Relaxed structures: P63/mmc Sm(0001) on Cmcm ZrGe2(010)

6 cells of Sm(0001) on 5 of ZrGe2(010), with [11-20] along [001]; the film is strained by +3.6% and +1.0% in the plane and −1.4% along its normal. The learned potential PET-MAD placed the film on the substrate, for up to three pairs of terminations. DFT then relaxed up to 6 Å on each side of the interface, with the rest of the substrate held and the rest of the film rigid, and the same atoms of each slab alone.

The interface (Ge40Sm24Zr20), relaxed in r2SCAN+rVV10:
84
Lattice="3.7623 0 0 0 19.0499 0 0 0 38.4" pbc="T T F"
Ge 0.941 1.902 7.387
Ge 0.941 5.712 7.387
Ge 0.941 9.522 7.387
Ge 0.941 13.332 7.387
Ge 0.941 17.142 7.387
Zr 2.82 -0.002 7.483
Zr 2.82 3.808 7.483
Zr 2.82 7.618 7.483
Zr 2.82 11.428 7.483
Zr 2.82 15.238 7.483
Ge 2.82 1.903 9.509
Ge 2.82 5.713 9.509
Ge 2.82 9.523 9.509
Ge 2.82 13.333 9.509
Ge 2.82 17.143 9.509
Zr 0.94 3.807 10.312
Zr 0.94 7.617 10.312
Zr 0.94 11.427 10.312
Zr 0.94 15.237 10.312
Zr 0.94 19.047 10.312
Ge 2.822 0 12.474
Ge 0.941 1.905 12.464
Ge 2.822 3.81 12.474
Ge 0.941 5.715 12.464
Ge 2.822 7.62 12.474
Ge 0.941 9.525 12.464
Ge 2.822 11.43 12.474
Ge 0.941 13.335 12.464
Ge 2.822 15.24 12.474
Ge 0.941 17.145 12.464
Zr 2.822 1.905 14.652
Zr 2.822 5.715 14.652
Zr 2.822 9.525 14.652
Zr 2.822 13.335 14.652
Zr 2.822 17.145 14.652
Ge 0.941 0 15.378
Ge 0.941 3.81 15.378
Ge 0.941 7.62 15.378
Ge 0.941 11.43 15.378
Ge 0.941 15.24 15.378
Ge 2.822 0.056 17.129
Ge 2.821 7.622 17.108
Ge 2.821 15.182 17.134
Ge 2.821 3.769 17.178
Ge 2.821 11.472 17.176
Zr 0.94 17.145 17.694
Zr 0.94 5.69 17.809
Zr 0.94 9.551 17.82
Zr 0.94 1.897 18.027
Zr 0.94 13.341 18.04
Ge 0.94 7.613 19.742
Ge 2.821 17.154 19.68
Ge 0.94 3.845 20.237
Ge 2.821 5.869 20.185
Ge 2.821 9.372 20.183
Ge 0.94 15.464 20.187
Ge 0.94 18.859 20.184
Ge 2.821 1.995 20.28
Ge 0.94 11.389 20.256
Ge 2.821 13.243 20.267
Sm 0.935 7.634 22.55
Sm 2.821 17.164 22.476
Sm 0.939 13.847 22.608
Sm 0.939 1.343 22.674
Sm 2.82 4.311 22.655
Sm 2.82 10.882 22.696
Sm 2.82 0.26 25.519
Sm 2.817 6.628 25.495
Sm 0.938 9.787 25.545
Sm 0.939 16.154 25.485
Sm 0.937 3.45 25.571
Sm 2.82 13.005 25.551
Sm 0.939 1.246 28.427
Sm 2.821 4.421 28.427
Sm 0.939 7.596 28.427
Sm 2.821 10.771 28.427
Sm 0.939 13.946 28.427
Sm 2.821 17.121 28.427
Sm 2.821 2.265 31.179
Sm 0.94 5.44 31.179
Sm 2.821 8.615 31.179
Sm 0.94 11.79 31.179
Sm 2.821 14.965 31.179
Sm 0.94 18.14 31.179

The strained slab of P63/mmc Sm(0001) alone (Sm24), relaxed in r2SCAN+rVV10:
24
Lattice="3.7623 0 0 0 19.0499 0 0 0 21.6" pbc="T T F"
Sm 0.934 1.267 6.481
Sm 2.815 4.441 6.482
Sm 0.934 7.617 6.481
Sm 2.815 10.792 6.481
Sm 0.934 13.967 6.481
Sm 2.815 17.141 6.482
Sm 2.816 0.31 9.264
Sm 0.935 3.485 9.265
Sm 2.816 6.66 9.264
Sm 0.935 9.835 9.264
Sm 2.816 13.01 9.264
Sm 0.935 16.185 9.265
Sm 0.942 1.295 12.22
Sm 2.823 4.47 12.22
Sm 0.942 7.645 12.22
Sm 2.823 10.82 12.22
Sm 0.942 13.995 12.22
Sm 2.823 17.17 12.22
Sm 2.824 2.314 14.971
Sm 0.942 5.489 14.971
Sm 2.824 8.664 14.971
Sm 0.942 11.839 14.971
Sm 2.824 15.014 14.971
Sm 0.942 18.189 14.971

The interface (Ge40Sm24Zr20), relaxed in r2SCAN+rVV10:
84
Lattice="3.7623 0 0 0 19.0499 0 0 0 38.4" pbc="T T F"
Ge 2.821 1.904 7.044
Ge 2.821 5.714 7.044
Ge 2.821 9.524 7.044
Ge 2.821 13.334 7.044
Ge 2.821 17.143 7.044
Zr 0.938 -0.001 7.721
Zr 0.938 3.809 7.721
Zr 0.938 7.619 7.721
Zr 0.938 11.429 7.721
Zr 0.938 15.239 7.721
Ge 2.824 0 9.885
Ge 0.943 1.905 9.87
Ge 2.824 3.81 9.885
Ge 0.943 5.715 9.87
Ge 2.824 7.62 9.885
Ge 0.943 9.525 9.87
Ge 2.824 11.43 9.885
Ge 0.943 13.335 9.87
Ge 2.824 15.24 9.885
Ge 0.943 17.145 9.87
Zr 2.822 1.905 12.078
Zr 2.822 5.715 12.078
Zr 2.822 9.525 12.078
Zr 2.822 13.335 12.078
Zr 2.822 17.145 12.078
Ge 0.941 0 12.803
Ge 0.941 3.81 12.803
Ge 0.941 7.62 12.803
Ge 0.941 11.43 12.803
Ge 0.941 15.24 12.803
Ge 2.822 0 14.55
Ge 2.822 3.81 14.55
Ge 2.822 7.62 14.55
Ge 2.822 11.43 14.55
Ge 2.822 15.24 14.55
Zr 0.941 1.905 15.276
Zr 0.941 5.715 15.276
Zr 0.941 9.525 15.276
Zr 0.941 13.335 15.276
Zr 0.941 17.145 15.276
Ge 0.941 7.618 17.408
Ge 0.941 0.029 17.471
Ge 2.821 1.944 17.524
Ge 0.94 3.831 17.522
Ge 2.822 5.704 17.456
Ge 2.822 9.542 17.452
Ge 0.94 11.408 17.51
Ge 2.821 13.299 17.522
Ge 0.941 15.214 17.468
Ge 2.822 17.145 17.487
Zr 2.823 7.63 19.486
Zr 2.821 0.036 19.656
Zr 2.82 3.881 19.731
Zr 2.821 11.361 19.708
Zr 2.821 15.194 19.654
Ge 0.942 17.14 20.12
Ge 0.941 5.885 20.724
Ge 0.941 9.362 20.657
Ge 0.938 2.031 20.765
Ge 0.938 13.191 20.798
Sm 2.813 7.63 22.671
Sm 2.817 1.217 22.908
Sm 2.817 13.964 22.927
Sm 0.932 4.162 23.016
Sm 0.932 10.981 22.988
Sm 0.932 17.135 22.953
Sm 0.933 6.642 25.726
Sm 0.934 0.269 25.809
Sm 2.814 9.748 25.799
Sm 2.814 16.168 25.777
Sm 2.814 3.406 25.872
Sm 0.934 12.975 25.883
Sm 2.816 1.229 28.712
Sm 0.935 4.404 28.712
Sm 2.816 7.579 28.712
Sm 0.935 10.754 28.712
Sm 2.816 13.929 28.712
Sm 0.935 17.104 28.712
Sm 0.936 2.248 31.463
Sm 2.817 5.423 31.463
Sm 0.936 8.598 31.463
Sm 2.817 11.773 31.463
Sm 0.936 14.948 31.463
Sm 2.817 18.123 31.463

The interface (Ge40Sm24Zr20), relaxed in r2SCAN+rVV10:
84
Lattice="3.7623 0 0 0 19.0499 0 0 0 38.4" pbc="T T F"
Ge 2.824 0.004 7.097
Ge 0.939 1.903 7.072
Ge 2.824 3.814 7.097
Ge 0.939 5.713 7.072
Ge 2.824 7.624 7.097
Ge 0.939 9.523 7.072
Ge 2.824 11.434 7.097
Ge 0.939 13.333 7.072
Ge 2.824 15.243 7.097
Ge 0.939 17.143 7.072
Zr 2.82 1.9 9.384
Zr 2.82 5.71 9.384
Zr 2.82 9.52 9.384
Zr 2.82 13.33 9.384
Zr 2.82 17.14 9.384
Ge 0.939 3.805 9.873
Ge 0.939 7.615 9.873
Ge 0.939 11.425 9.873
Ge 0.939 15.235 9.873
Ge 0.939 19.045 9.873
Ge 2.822 0 11.726
Ge 2.822 3.81 11.726
Ge 2.822 7.62 11.726
Ge 2.822 11.43 11.726
Ge 2.822 15.24 11.726
Zr 0.941 1.905 12.451
Zr 0.941 5.715 12.451
Zr 0.941 9.525 12.451
Zr 0.941 13.335 12.451
Zr 0.941 17.145 12.451
Ge 0.941 0 14.63
Ge 2.822 1.905 14.64
Ge 0.941 3.81 14.63
Ge 2.822 5.715 14.64
Ge 0.941 7.62 14.63
Ge 2.822 9.525 14.64
Ge 0.941 11.43 14.63
Ge 2.822 13.335 14.64
Ge 0.941 15.24 14.63
Ge 2.822 17.145 14.64
Zr 2.822 3.857 16.823
Zr 2.822 7.62 16.79
Zr 2.822 11.374 16.836
Zr 2.822 15.252 16.781
Zr 2.822 19.041 16.783
Ge 0.941 1.894 17.582
Ge 0.941 13.345 17.567
Ge 0.941 17.148 17.691
Ge 0.94 5.768 17.843
Ge 0.94 9.457 17.874
Ge 2.823 1.847 19.373
Ge 2.823 13.398 19.36
Zr 0.942 3.921 19.787
Zr 0.941 11.347 19.791
Zr 0.942 15.468 19.765
Zr 0.942 18.824 19.775
Zr 0.942 7.546 20.027
Ge 2.823 9.532 20.91
Ge 2.823 5.624 20.99
Ge 2.823 17.153 21.045
Sm 2.824 14.009 22.398
Sm 2.824 1.214 22.451
Sm 0.943 10.717 22.975
Sm 0.943 4.575 23.095
Sm 2.825 7.598 23.192
Sm 0.942 17.057 23.244
Sm 0.944 13.185 25.647
Sm 0.944 0.448 25.728
Sm 2.825 3.543 25.88
Sm 2.825 9.991 25.898
Sm 0.945 6.718 25.985
Sm 2.824 16.24 25.992
Sm 2.827 1.379 28.763
Sm 0.946 4.554 28.763
Sm 2.827 7.729 28.763
Sm 0.946 10.904 28.763
Sm 2.827 14.079 28.763
Sm 0.946 17.254 28.763
Sm 0.947 2.398 31.514
Sm 2.828 5.573 31.514
Sm 0.947 8.748 31.514
Sm 2.828 11.923 31.514
Sm 0.947 15.098 31.514
Sm 2.828 18.273 31.514
